Relaxed surfaces of Ta3O2 (Aem2)

Miller indices refer to the conventional cell with roughly a = 6.9 Å, b = 15.6 Å, c = 5.4 Å. A slab's termination, or an adsorbate's site, needn't be the most stable one. Unless it was free, the lattice is the bulk crystal's, which may come from another functional.

A (100) slab (16 O and 24 Ta atoms), relaxed in r2SCAN+rVV10:
40
Lattice="5.3283 0 0 -2.6641 7.7395 0 0 0 27.3202" pbc="T T F"
O 2.048 1.906 7.534
O 2.048 5.834 7.534
Ta 1.466 3.87 7.784
Ta 3.913 2.397 8.298
Ta -1.415 5.342 8.298
O 4.705 0.611 9.076
O -0.623 7.129 9.076
Ta 1.376 1.446 9.452
Ta 1.376 6.293 9.452
Ta -0.004 3.87 10.172
Ta 2.641 3.87 10.302
Ta 4.032 1.447 11.032
Ta -1.296 6.293 11.032
O 2.053 0.579 11.367
O 2.053 7.16 11.367
Ta 1.271 2.346 12.239
Ta 1.271 5.393 12.239
Ta -1.205 3.87 12.66
O 4.587 1.81 13.034
O -0.741 5.929 13.034
O 1.923 1.81 14.286
O 1.923 5.929 14.286
Ta 1.46 3.87 14.661
Ta 3.935 2.346 15.081
Ta -1.393 5.393 15.081
O 4.717 0.579 15.954
O -0.611 7.16 15.954
Ta 1.368 1.447 16.288
Ta 1.368 6.293 16.288
Ta -0.023 3.87 17.019
Ta 2.66 3.87 17.148
Ta 4.04 1.446 17.868
Ta -1.288 6.293 17.868
O 2.041 0.611 18.245
O 2.041 7.129 18.245
Ta 1.249 2.397 19.023
Ta 1.249 5.342 19.023
Ta -1.198 3.87 19.537
O -0.617 1.906 19.786
O -0.617 5.834 19.786

A (122) slab (40 O and 60 Ta atoms), relaxed in r2SCAN+rVV10 with the first 33 atoms held:
100
Lattice="8.1852 0 0 -1.7342 14.5718 0 0 0 26.587" pbc="T T F"
Ta 0.579 5.792 11.286
O 4.594 11.712 11.257
Ta 5.631 9.775 11.567
O 3.49 9.44 11.689
Ta 1.215 12.804 11.722
O 3.246 0.419 11.756
O 5.462 2.286 12.046
Ta 7.387 1.414 12.177
O 2.379 6.53 12.19
Ta 2.906 4.508 12.509
O 5.8 8.113 12.861
Ta -0.288 8.551 12.954
Ta 2.082 1.757 13.108
Ta 2.039 10.322 13.051
Ta 0.191 3.857 13.203
Ta 6.52 6.046 13.155
Ta -0.676 11.268 13.157
O 2.623 12.452 13.264
O 4.933 14.223 13.295
Ta 4.764 12.118 13.389
O 4.594 5.297 13.621
Ta -1.155 13.949 13.65
Ta 5.631 3.36 13.931
O 3.49 3.026 14.053
Ta 1.215 6.389 14.085
O 1.512 8.576 14.12
O 3.727 10.443 14.41
Ta 5.653 9.571 14.541
O 2.379 0.115 14.553
Ta 1.172 12.665 14.872
O 5.8 1.698 15.225
Ta 7.897 2.136 15.318
Ta 2.039 3.907 15.415
O 6.833 2.946 7.448
O 3.417 3.749 7.604
Ta -0.672 14.295 7.81
O 3.419 6.516 8.027
Ta 2.076 2.289 8.228
Ta 4.984 2.742 8.225
Ta 1.003 9.4 8.347
O 5.637 0.768 8.391
O -0.513 6.199 8.358
Ta 1.446 6.754 8.384
O 6.688 12.422 8.407
Ta -0.373 4.258 8.478
Ta 3.734 0.151 8.628
Ta 3.754 8.364 8.684
O 4.408 10.402 8.726
Ta 6.464 10.426 8.825
Ta 0.575 12.202 9.019
Ta 7.492 1.372 9.094
Ta 3.18 4.754 9.375
O 2.453 12.832 9.65
O 5.474 8.444 9.787
Ta -0.766 7.844 9.868
Ta 2.916 10.859 10.072
Ta 1.48 0.376 10.559
O 5.747 14.522 10.595
Ta 1.058 3.135 10.658
Ta 3.828 2.153 10.779
Ta 6.375 3.91 10.834
Ta 2.103 8.139 10.803
Ta 0.225 10.267 10.823
Ta 6.5 12.484 10.82
O 4.332 4.446 11.036
O 6.672 6.033 10.994
O 2.642 6.039 15.536
Ta 0.318 9.861 15.492
Ta 7.506 4.813 15.614
O 4.929 7.78 15.61
Ta 6.639 12.011 15.608
Ta 4.887 14.235 15.564
Ta 4.776 5.614 15.719
Ta 7.032 7.452 15.913
O 2.9 13.515 15.862
O 1.806 11.085 16.284
O 1.602 2.137 16.423
Ta 3.892 11.491 16.482
Ta 1.217 0.029 16.597
O 3.784 3.87 16.698
O 0.716 8.134 16.831
Ta 5.748 3.105 17.015
Ta 1.259 6.13 17.24
O 4.27 9.727 17.483
Ta 4.66 7.718 17.641
Ta 6.274 10.255 17.637
Ta 0.619 12.137 17.67
Ta 0.593 3.307 17.796
Ta 3.102 14.077 17.756
O 1.003 14.136 17.91
Ta 5.869 13.033 18.055
Ta 7.128 1.026 18.189
O 5.084 1.441 18.19
Ta 6.526 5.561 18.157
O 2.636 12.207 18.244
Ta 3.744 5.09 18.299
O 3.012 6.954 18.432
Ta -0.672 8.097 18.391
O 1.784 4.537 18.771
O -0.947 11.651 18.855

A (001) slab (32 O and 48 Ta atoms), relaxed in r2SCAN+rVV10 with the first 30 atoms held:
80
Lattice="6.8366 0 0 0 15.4791 0 0 0 24.9651" pbc="T T F"
Ta 2.004 2.347 11.392
Ta 2.004 5.393 11.392
Ta 4.832 10.086 11.392
Ta 4.832 13.132 11.392
Ta 6.052 1.441 11.491
Ta 6.052 6.299 11.491
Ta 0.784 9.18 11.491
Ta 0.784 14.038 11.491
Ta 4.424 3.87 11.584
Ta 2.412 11.609 11.584
O 4.045 1.809 12.041
O 4.045 5.93 12.041
O 2.792 9.549 12.041
O 2.792 13.67 12.041
O 1.14 0.584 12.187
O 1.14 7.155 12.187
O 5.696 8.324 12.187
O 5.696 14.895 12.187
Ta 0.067 3.87 12.778
Ta 6.77 11.609 12.778
Ta 4.832 2.347 14.056
Ta 4.832 5.393 14.056
Ta 2.004 10.086 14.056
Ta 2.004 13.132 14.056
Ta 0.784 1.441 14.156
Ta 2.412 3.87 14.248
Ta 0.784 6.299 14.156
Ta 6.052 9.18 14.156
Ta 4.424 11.609 14.248
Ta 6.052 14.038 14.156
Ta 6.68 3.87 7.445
Ta 0.156 11.609 7.445
Ta 0.727 1.484 8.894
Ta 4.804 2.421 8.928
Ta 2.33 3.87 8.877
Ta 4.804 5.319 8.928
Ta 0.727 6.256 8.894
Ta 6.11 9.223 8.894
Ta 2.033 10.16 8.928
Ta 4.506 11.609 8.877
Ta 2.033 13.058 8.928
Ta 6.11 13.995 8.894
O 2.758 1.823 9.003
O 2.758 5.917 9.003
O 4.078 9.562 9.003
O 4.078 13.656 9.003
O 5.675 0.583 9.267
O 5.675 7.156 9.267
O 1.162 8.323 9.267
O 1.162 14.896 9.267
Ta 6.812 3.87 10.123
Ta 0.025 11.609 10.123
O 2.813 1.771 14.715
O 2.813 5.968 14.715
O 4.024 9.511 14.715
O 4.024 13.708 14.715
O 5.674 0.578 14.876
O 5.674 7.161 14.876
O 1.162 8.318 14.876
O 1.162 14.901 14.876
Ta 6.799 3.87 15.659
Ta 0.038 11.609 15.659
Ta 2.077 2.226 16.592
Ta 2.077 5.514 16.592
Ta 4.759 9.966 16.592
Ta 4.759 13.253 16.592
Ta 6.03 1.352 16.717
Ta 6.03 6.388 16.717
Ta 0.806 9.092 16.717
Ta 0.806 14.127 16.717
Ta 4.437 3.87 16.824
Ta 2.4 11.609 16.824
O 4.127 1.893 17.279
O 4.127 5.847 17.279
O 2.71 9.632 17.279
O 2.71 13.586 17.279
O 1.018 0.803 17.5
O 1.018 6.936 17.5
O 5.818 8.543 17.5
O 5.818 14.676 17.5

A (011) slab (24 O and 36 Ta atoms), relaxed in r2SCAN+rVV10 with the first 25 atoms held:
60
Lattice="6.8366 0 0 0 8.1852 0 0 0 29.7757" pbc="T T F"
Ta 4.832 0.069 11.811
O 5.696 6.329 11.989
O 2.792 7.535 12.249
Ta 2.412 1.446 12.488
Ta 4.832 2.949 12.802
Ta 0.784 3.773 13.191
Ta 6.77 1.058 13.617
O 2.792 3.246 13.591
O 5.696 4.357 14.128
Ta 6.052 6.498 14.129
Ta 2.004 7.387 14.33
O 1.14 5.462 14.508
O 4.045 6.668 14.769
Ta 4.424 0.579 15.007
Ta 2.004 2.082 15.321
Ta 6.052 2.906 15.71
Ta 0.067 0.191 16.136
O 4.045 2.379 16.11
O 1.14 3.49 16.647
Ta 0.784 5.631 16.648
Ta 4.832 6.52 16.849
O 5.696 4.594 17.027
O 2.792 5.8 17.288
Ta 2.412 7.897 17.526
Ta 4.832 1.215 17.84
O 3.098 5.144 7.408
O 6.346 6.548 7.689
Ta 2.768 3.142 7.839
Ta 5.089 5.15 8.16
Ta 1.294 5.518 8.283
Ta 0.093 2.849 8.415
Ta 6.227 8.128 9.157
O 1.451 7.23 9.383
Ta 2.159 0.957 9.505
O 4.225 0.195 9.653
Ta 4.507 2.385 9.799
Ta 2.105 3.856 10.412
Ta 6.096 4.731 10.691
Ta 0.078 1.966 11.056
O 4.108 4.084 11.167
Ta 0.764 7.33 11.579
O 1.16 5.25 11.693
Ta 0.786 2.046 18.262
O 2.811 1.506 18.635
Ta 6.758 7.504 18.692
Ta 6.122 4.791 19.117
O 5.69 2.625 19.176
O 1.227 3.842 19.36
Ta 2.072 5.807 19.405
O 4.049 4.985 19.783
Ta 4.543 7.039 20.185
Ta 2.126 0.381 20.333
Ta 6.124 1.175 20.72
O 4.039 0.706 20.947
Ta 1.065 3.79 21.367
Ta 0.15 6.483 21.354
Ta 4.872 4.411 21.565
O 0.72 0.229 21.842
O 2.885 3.851 21.933
O 6.086 2.927 21.973

A (140) slab (32 O and 48 Ta atoms), relaxed in r2SCAN+rVV10:
80
Lattice="5.3283 0 0 -2.6641 15.7117 0 0 0 31.8454" pbc="T T F"
O 4.793 0.911 7.596
O -0.654 14.631 7.833
Ta 1.356 0.796 8.453
O 2.147 2.742 8.595
Ta 1.235 15.031 8.612
Ta 4.004 2.077 9.173
Ta -1.188 13.838 9.675
O 4.558 3.686 10.434
Ta 1.244 2.765 10.513
Ta 0.005 0.182 10.856
Ta 2.649 0.305 10.926
O -0.513 6.89 10.937
O 1.894 4.821 11.073
O -0.616 12.634 11.245
Ta 1.249 13.545 11.192
Ta 1.343 6.737 11.799
Ta 3.916 5.219 11.909
O 2.152 8.669 11.942
Ta 4.128 2.352 12.074
Ta -1.319 8.007 12.52
Ta -1.28 14.076 12.595
Ta 1.472 4.093 13.059
O 2.053 13.331 13.122
Ta 1.268 1.238 13.193
Ta 1.371 15.446 13.376
O -0.765 9.606 13.801
Ta 1.249 8.696 13.873
O 4.587 1.661 14.049
Ta 0.002 6.117 14.224
O -0.607 12.757 14.167
Ta 2.666 6.246 14.295
O -0.609 15.321 14.294
O 1.908 10.72 14.417
Ta 3.935 3.696 14.585
O 1.919 2.746 14.663
Ta 1.364 12.647 15.085
Ta -1.396 11.13 15.286
O 2.057 14.736 15.288
Ta -1.194 8.278 15.44
Ta -1.296 14.008 15.867
Ta 1.368 4.303 15.979
Ta 1.47 10.032 16.405
O 4.721 3.574 16.557
Ta 1.268 7.181 16.559
Ta 4.029 5.664 16.761
O -0.745 15.565 17.182
Ta 1.271 14.614 17.261
O -0.756 7.59 17.428
O 2.055 2.989 17.551
Ta 0.002 12.064 17.55
Ta 2.666 12.193 17.621
O 2.057 5.553 17.678
O 4.587 0.938 17.796
O 1.899 8.704 18.045
Ta -1.415 9.615 17.972
Ta 4.035 2.864 18.469
Ta 1.268 1.361 18.652
O -0.611 4.98 18.723
Ta -1.192 14.217 18.786
Ta 1.384 4.234 19.25
Ta 1.345 10.303 19.326
Ta 4.128 0.246 19.771
O -0.512 9.642 19.903
Ta 1.252 13.091 19.937
Ta -1.321 11.573 20.046
O 2.049 5.676 20.6
Ta 3.913 4.765 20.653
O -0.771 13.489 20.772
Ta 2.649 2.293 20.92
O 2.151 11.42 20.909
Ta 0.005 2.417 20.99
Ta -1.42 15.546 21.332
O 1.894 14.625 21.411
Ta 1.476 4.473 22.17
Ta 4.004 0.521 22.672
Ta 3.899 3.279 23.233
O -0.517 15.569 23.25
Ta 1.356 1.803 23.392
O 2.01 3.68 24.012
O 4.793 1.688 24.249

A (111) slab (24 O and 36 Ta atoms), relaxed in r2SCAN+rVV10 with the first 22 atoms held:
60
Lattice="8.1852 0 0 -1.7342 8.4924 0 0 0 26.8563" pbc="T T F"
O 3.49 6.109 11.295
O 6.668 2.657 11.506
Ta 0.579 2.493 11.923
O 4.357 0.948 11.97
Ta 6.498 0.662 12.182
Ta -0.676 8.273 12.196
Ta 2.039 7.335 12.358
O 2.379 3.453 12.586
O 5.8 5.16 12.79
Ta -0.288 5.607 12.757
Ta 2.906 1.6 13.455
Ta 6.52 3.257 13.648
O 3.727 7.829 13.629
O 1.512 5.956 13.87
Ta 5.653 7.028 13.998
Ta 0.191 1.168 14.303
O 4.594 2.668 14.303
Ta 1.215 3.845 14.446
Ta 0.348 7.617 14.796
Ta 5.631 0.894 15.141
O 3.49 0.606 15.351
O 4.933 5.646 15.562
O -1.518 8.066 7.569
Ta 0.505 7.99 7.88
Ta 1.014 5.242 7.98
O 4.392 6.324 8.101
Ta 6.487 6.203 8.272
O 3.997 0.306 8.538
Ta 3.682 4.503 8.477
Ta 1.414 2.704 8.737
O 7.713 2.149 8.991
O 5.559 4.604 9.424
Ta 2.864 7.083 9.358
Ta 0.073 0.26 9.631
O 3.289 2.872 9.613
Ta -0.728 4.047 9.938
Ta 0.221 6.644 10.22
O 4.605 8.167 10.252
Ta 2.946 0.85 10.383
Ta 2.085 4.649 10.759
Ta 5.63 6.386 11.099
O 2.666 3.931 15.913
Ta 7.046 5.44 15.926
Ta 4.788 3.614 16.204
Ta 7.53 2.8 16.308
Ta 2.074 1.868 16.382
O 0.686 6.415 16.613
Ta 7.917 0.061 16.783
O 4.089 8.216 16.929
Ta 1.208 4.589 17.554
Ta 4.728 6.156 17.554
O 3.806 2.145 17.672
O 1.496 0.489 17.988
Ta 5.826 1.615 18.082
Ta -0.65 6.821 18.186
O 2.976 5.632 18.405
Ta 6.494 4.23 18.592
Ta 0.485 2.097 18.781
Ta 3.721 3.81 18.794
O 1.741 3.452 19.434

A (131) slab (32 O and 48 Ta atoms), relaxed in r2SCAN+rVV10 with the first 34 atoms held:
80
Lattice="8.6677 0 0 -3.7546 9.982 0 0 0 28.8276" pbc="T T F"
O 4.772 1.379 11.741
Ta -0.689 3.898 11.911
O -2.012 9.652 11.898
Ta 2.064 3.719 12.13
O 3.219 9.211 12.44
Ta 4.754 3.352 12.581
Ta 6.781 1.327 12.656
O 5.018 7.42 12.79
Ta 2.912 1.098 12.937
O -1.269 5.415 13.311
Ta 3.527 5.913 13.283
O 1.581 6.978 13.332
Ta -3.503 9.474 13.474
Ta 0.532 2.34 13.823
O 0.368 9.548 13.967
Ta 0.652 5.195 14.165
O 4.772 4.574 14.343
Ta 2.289 8.756 14.355
Ta 6.781 3.689 14.579
Ta 2.912 3.46 14.861
O -2.258 8.707 14.999
Ta 4.703 1.243 15.17
O 3.38 6.998 15.157
Ta 7.457 1.065 15.389
O -0.057 6.557 15.699
Ta 1.478 0.698 15.84
Ta -0.249 8.655 15.914
O 1.742 4.766 16.048
Ta 4.55 8.426 16.195
Ta 0.251 3.259 16.541
O 4.123 2.761 16.57
O 6.973 4.324 16.59
Ta 1.889 6.82 16.732
Ta 2.17 9.668 17.082
O 2.039 4.935 7.562
Ta 3.833 4.189 7.973
O 4.944 2.594 8.482
Ta 2.501 6.585 8.726
Ta 5.321 6.47 8.798
O -0.599 4.115 8.888
O 1.536 1.954 9.27
Ta 1.375 3.935 9.412
O 3.368 0.049 9.547
Ta -0.798 6.012 9.465
Ta 6.116 3.784 9.651
O -3.527 9.411 10.034
O 2.124 8.018 10.098
Ta -1.646 8.816 10.084
Ta 3.511 2.093 10.155
Ta 3.785 5.021 10.551
O 7.39 2.222 10.716
Ta 3.924 7.819 10.893
Ta 0.643 1.411 11.09
O -0.654 7.376 11.103
Ta 1.33 6.337 11.339
Ta 6.152 6.038 11.612
O 5.77 6.868 17.224
Ta 6.045 2.554 17.463
O 1.504 1.913 17.605
Ta -0.948 6.094 17.584
Ta 3.515 1.075 17.857
Ta 8.327 0.779 18.147
O 3.107 6.032 18.334
O 0.289 4.347 18.448
Ta -2.265 8.574 18.36
Ta 0.411 8.347 18.651
Ta 5.234 5.997 19.033
Ta 3.168 8.038 19.05
O 5.387 3.998 19.07
O 7.099 2.038 19.476
Ta 1.256 5.871 19.493
Ta -1.361 4.172 19.597
O 0.909 0.119 19.829
Ta 5.593 0.613 19.786
O 3.691 1.459 19.928
Ta -1.171 6.796 20.506
Ta -0.847 9.707 20.615
Ta 5.115 8.396 20.733
O 3.092 9.247 20.915
Ta 1.342 8.134 21.24

A (102) slab (40 O and 60 Ta atoms), relaxed in r2SCAN+rVV10 with the first 40 atoms held:
100
Lattice="10.6648 0 0 -0.5686 10.6496 0 0 0 27.1987" pbc="T T F"
Ta 2.218 0.245 11.525
O 3.004 2.319 11.474
Ta 5.175 7.553 11.525
O 7.204 8.448 11.474
Ta 9.327 2 11.875
Ta 7.116 4.096 11.875
Ta 2.392 8.147 12.202
O 0.694 1.581 12.302
O 6.59 6.102 12.302
Ta 4.279 10.138 12.415
Ta 9.81 4.723 12.463
O 3.758 6.593 12.765
O 0.767 9.429 12.765
Ta 6.718 1.462 12.932
Ta 1.897 5.412 12.901
Ta -0.313 7.508 12.901
O 8.571 0.421 13.22
O 5.58 3.257 13.22
Ta 3.889 2.008 13.437
Ta 6.846 9.315 13.437
Ta 0.792 2.93 14.007
O 2.821 3.825 13.956
Ta 7.932 6.272 14.007
O 8.717 8.346 13.956
Ta 4.376 8.027 14.357
Ta 2.165 10.122 14.357
Ta 8.674 3.525 14.684
O 2.207 1.479 14.784
O 6.407 7.608 14.784
Ta 5.428 0.101 14.945
Ta -0.104 5.515 14.897
O 10.04 1.971 15.248
O 7.049 4.806 15.248
Ta 8.18 0.79 15.384
Ta 5.969 2.885 15.384
Ta 1.767 7.489 15.415
O 3.62 6.448 15.703
O 0.629 9.283 15.703
Ta 2.463 4.693 15.92
Ta 9.603 8.035 15.92
Ta 2.99 8.778 7.413
Ta 8.577 3.423 7.557
O 1.181 1.93 7.764
O 6.912 6.607 7.764
Ta 5.416 0.088 8.011
O 4.203 1.741 8.244
Ta 0.755 3.806 8.205
Ta 8.808 6.282 8.205
O 6.562 9.614 8.244
O 1.683 5.495 8.44
O -0.219 7.299 8.44
Ta 2.574 0.612 8.516
Ta 5.522 7.928 8.516
Ta 10.137 1.516 9.138
Ta 6.59 4.878 9.138
Ta 3.043 6.702 9.33
Ta 0.913 8.72 9.33
O 4.886 6.006 9.397
O 0.12 10.524 9.397
Ta 7.367 2.146 9.741
Ta 9.226 4.107 9.954
Ta 3.557 9.376 9.96
O 8.668 0.571 10.224
O 5.725 3.362 10.224
Ta 0.458 6.107 10.269
Ta 4.627 1.481 10.406
Ta 6.28 10.024 10.406
Ta 1.178 3.242 10.939
O 2.264 5.057 10.868
Ta 8.223 6.674 10.939
O 9.978 7.855 10.868
Ta 3.573 1.668 16.439
O 4.375 3.775 16.402
Ta 6.523 8.982 16.439
O 8.585 9.895 16.402
Ta -0.022 3.406 16.862
Ta 8.45 5.484 16.862
Ta 3.739 9.569 17.098
O 2.003 2.937 17.253
O 7.874 7.482 17.253
Ta 6.271 0.99 17.558
Ta 0.546 6.201 17.635
Ta 3.285 6.799 17.725
Ta 0.998 8.967 17.725
O 2.703 0.175 17.783
O 5.079 8.033 17.783
Ta 8.067 2.884 18.002
O 9.85 1.814 18.145
O 6.903 4.608 18.145
Ta 8.898 0.063 18.236
Ta 5.206 3.564 18.236
Ta 2.296 4.29 18.737
Ta 9.21 7.847 18.737
O 3.992 5.387 18.96
O -0.45 9.599 18.96
Ta 4.048 0.988 19.103
Ta 5.819 9.419 19.103
Ta 9.858 4.774 19.196
O 3.787 2.882 19.589
O 7.724 9.26 19.589

A (211) slab (32 O and 48 Ta atoms), relaxed in r2SCAN+rVV10 with the first 31 atoms held:
80
Lattice="8.1852 0 0 -3.4685 12.1766 0 0 0 27.6945" pbc="T T F"
Ta 6.498 4.321 11.581
Ta 0.348 11.749 11.729
O 5.224 1.155 11.758
Ta 1.058 3.495 11.888
Ta -1.665 7.257 12.098
Ta 3.773 2.664 12.352
Ta 2.906 5.63 12.469
Ta 1.215 8.077 12.655
O 4.594 6.919 12.913
O 4.933 10.147 13.107
Ta 1.446 1.169 13.305
O 5.462 3.554 13.386
Ta 0.191 5.505 13.412
O 7.535 0.758 13.485
Ta -1.155 10.131 13.556
O 0.645 11.256 13.86
Ta -0.798 2.921 14.001
O 2.623 8.689 14.114
O 3.246 1.868 14.238
Ta 5.631 5.525 14.293
Ta 4.764 8.49 14.41
Ta 2.082 3.742 14.558
O 3.49 5.324 14.587
Ta -0.676 7.664 14.716
Ta 4.786 11.426 14.927
Ta 2.039 6.833 15.181
Ta 1.172 9.799 15.297
Ta 2.949 0.07 15.484
O 2.86 11.088 15.742
O 6.668 2.139 15.936
Ta -0.288 5.338 16.133
O 0.232 1.88 7.648
Ta 2.255 1.822 7.94
O 3.962 2.853 8.324
O 6.154 0.345 8.761
Ta 0.065 0.207 8.86
Ta -0.658 11.423 8.865
Ta 0.1 3.065 9.339
Ta 4.59 1.431 9.637
Ta 2.002 10.861 9.626
Ta 2.898 3.822 9.887
O 4.016 10.733 9.94
O 6.354 2.772 10.064
O -1.495 5.958 10.41
Ta -0.315 9.269 10.477
Ta 1.923 1.252 10.58
Ta 0.583 5.963 10.694
O -2.203 8.793 10.861
O 2.31 7.026 11.129
Ta -2.481 10.858 11.082
O 4.331 4.495 11.246
O 1.556 9.731 11.247
Ta 7.334 1.385 11.501
O 3.762 7.712 16.227
Ta 0.6 2.068 16.337
Ta -1.558 9.698 16.254
O 5.799 5.023 16.377
O 2.424 3.229 16.658
Ta 5.7 7.148 16.826
O 4.392 0.641 16.856
O 1.483 6.148 17.144
Ta 6.526 0.443 17.217
Ta 3.906 9.709 17.153
Ta 0.287 7.931 17.359
O 1.748 9.437 17.403
Ta 6.48 3.304 17.631
Ta -2.387 11.887 17.588
Ta 1.11 4.164 17.99
Ta 0.323 11.025 17.981
Ta 2.949 1.83 18.16
O 4.722 3.107 18.603
Ta -2.015 9.524 18.996
O 2.059 11.761 19.073
Ta 0.065 1.858 19.239
O 4.121 9.364 19.167
Ta 5.459 1.521 19.587
Ta 4.11 11.404 19.652
O -0.348 10.35 19.882
Ta -1.27 12.107 20.145
O 3.516 1.397 20.314

A (120) slab (24 O and 36 Ta atoms), relaxed in r2SCAN+rVV10:
60
Lattice="5.3283 0 0 -2.6641 10.3266 0 0 0 32.0608" pbc="T T F"
O -0.653 5.881 7.602
O 2.13 7.841 8.021
Ta 1.237 6.007 8.468
Ta -1.306 7.454 8.794
Ta 4.143 4.531 9.088
O -0.514 9.25 9.559
Ta 1.345 8.435 9.896
O -0.613 2.884 10.186
Ta 1.251 3.761 10.431
Ta 2.672 6.093 10.869
Ta -0.012 6.187 10.974
Ta -1.414 8.645 11.381
O 1.903 9.536 11.616
Ta 4.05 3.812 11.93
O 2.055 2.936 12.189
O 1.909 0.054 12.569
Ta 1.468 7.746 12.725
O 4.72 2.057 12.997
Ta 1.373 4.854 13.112
Ta -1.392 6.334 13.422
Ta 3.925 0.163 13.523
Ta 1.359 1.656 13.831
O -0.606 4.441 13.943
Ta -1.207 9.081 14.22
O 1.923 6.457 14.374
O 2.056 3.563 14.695
Ta 4.027 2.688 15.008
O -0.748 7.29 15.304
Ta 1.263 8.211 15.54
Ta -0.015 0.305 15.98
Ta 2.649 0.397 16.081
Ta 1.263 2.818 16.52
O -0.748 3.739 16.757
Ta -1.301 8.341 17.052
O 2.056 7.466 17.365
O 1.923 4.572 17.687
Ta 4.121 1.948 17.841
O -0.606 6.588 18.118
Ta 1.359 9.374 18.23
Ta 1.261 0.539 18.538
Ta 3.936 4.695 18.638
Ta 1.373 6.175 18.949
O -0.609 8.972 19.064
Ta 1.468 3.283 19.335
O 4.573 0.649 19.492
O 2.055 8.093 19.872
Ta -1.278 7.217 20.13
O 1.903 1.493 20.445
Ta 3.914 2.385 20.68
Ta -0.012 4.842 21.087
Ta 2.672 4.936 21.192
Ta 1.251 7.268 21.63
O -0.613 8.145 21.875
Ta 1.345 2.594 22.165
O 4.814 1.779 22.501
Ta -1.186 6.498 22.973
Ta 4.022 3.575 23.267
Ta 1.237 5.022 23.593
O 2.13 3.188 24.039
O -0.653 5.148 24.459

A (021) slab (40 O and 60 Ta atoms), relaxed in r2SCAN+rVV10 with the first 40 atoms held:
100
Lattice="6.8366 0 0 0 18.7926 0 0 0 26.6758" pbc="T T F"
O 5.696 4.719 11.263
O 1.14 14.115 11.263
Ta 2.004 2.207 11.803
Ta 6.052 6.781 11.839
Ta 4.832 11.603 11.803
Ta 0.784 16.177 11.839
O 1.14 5.681 11.926
O 5.696 15.077 11.926
Ta 0.067 0.166 12.082
Ta 6.77 9.562 12.082
Ta 2.004 7.584 12.27
Ta 4.832 16.98 12.27
Ta 6.052 2.896 12.399
Ta 0.784 12.293 12.399
O 4.045 6.773 12.5
O 2.792 16.169 12.5
O 4.045 2.282 12.643
O 2.792 11.678 12.643
Ta 4.424 8.729 13.292
Ta 2.412 18.125 13.292
O 1.14 3.208 13.458
O 5.696 12.604 13.458
Ta 4.832 0.696 13.998
Ta 0.784 5.27 14.033
Ta 2.004 10.092 13.998
Ta 6.052 14.666 14.033
O 5.696 4.17 14.12
O 1.14 13.566 14.12
Ta 0.067 8.052 14.276
Ta 6.77 17.448 14.276
Ta 4.832 6.073 14.465
Ta 2.004 15.469 14.465
Ta 0.784 1.386 14.593
Ta 6.052 10.782 14.593
O 2.792 5.262 14.695
O 4.045 14.658 14.695
O 2.792 0.771 14.837
O 4.045 10.167 14.837
Ta 2.412 7.218 15.487
Ta 4.424 16.615 15.487
O 0.977 8.877 7.481
O 5.86 18.273 7.481
Ta 0.734 0.534 7.583
O 2.789 0.807 7.606
Ta 6.103 9.93 7.583
O 4.048 10.204 7.606
Ta 6.624 3.199 7.717
Ta 0.213 12.595 7.717
Ta 4.788 1.122 8.102
Ta 2.049 10.518 8.102
Ta 2.371 2.402 8.909
Ta 4.466 11.798 8.909
O 1.059 6.226 9.293
O 5.778 15.622 9.293
Ta 0.719 8.168 9.584
Ta 6.118 17.564 9.584
Ta 4.831 3.543 9.759
Ta 2.005 12.939 9.759
Ta 0.023 1.669 9.915
O 5.607 7.214 9.872
Ta 6.813 11.065 9.915
O 1.23 16.61 9.872
Ta 0.778 4.505 10.119
Ta 4.797 9.029 10.147
Ta 6.058 13.901 10.119
Ta 2.04 18.425 10.147
O 2.77 3.977 10.196
O 4.067 13.374 10.196
O 2.744 8.214 10.329
O 4.092 17.61 10.329
Ta 4.414 0.852 11.036
Ta 2.423 10.248 11.036
O 5.635 1.607 15.726
O 1.202 11.003 15.726
Ta 5.957 3.725 16.048
Ta 0.879 13.121 16.048
Ta 4.827 8.521 16.167
Ta 2.01 17.918 16.167
O 0.948 2.783 16.339
O 5.889 12.18 16.339
Ta 2.013 4.446 16.42
Ta 4.824 13.843 16.42
Ta 6.805 6.358 16.626
Ta 0.032 15.754 16.626
O 4.06 3.791 16.795
Ta 0.73 9.232 16.754
O 2.777 13.187 16.795
Ta 6.106 18.629 16.754
O 2.767 8.726 17.052
O 4.07 18.122 17.052
Ta 4.349 5.693 17.464
Ta 2.488 15.089 17.464
O 0.943 0.109 17.897
O 5.894 9.506 17.897
Ta 2.115 7.139 18.231
Ta 4.721 16.535 18.231
Ta 5.89 7.769 18.731
Ta 0.947 17.165 18.731
O 4.086 6.914 19.111
O 2.75 16.311 19.111
